Relaxed surfaces of TaTeS (P2/m)

Miller indices refer to the conventional cell with roughly a = 6.0 Å, b = 3.5 Å, c = 6.8 Å, beta = 98.5°. A slab's termination, or an adsorbate's site, needn't be the most stable one. Unless it was free, the lattice is the bulk crystal's, which may come from another functional.

A (001) slab (4 S, 4 Ta and 4 Te atoms), relaxed in r2SCAN:
12
Lattice="3.524 0 0 0 6.076 0 0 0 25.6239" pbc="T T F"
Te 0 2.027 7.455
S 1.762 5.061 7.968
Ta 1.762 3.033 9.384
Ta 0 6.072 9.374
S 1.762 1.002 10.783
Te 0 4.046 11.306
Te 0 1.142 14.318
S 1.762 4.186 14.84
Ta 1.762 2.155 16.24
Ta 0 5.192 16.25
S 1.762 0.127 17.656
Te 0 3.161 18.169
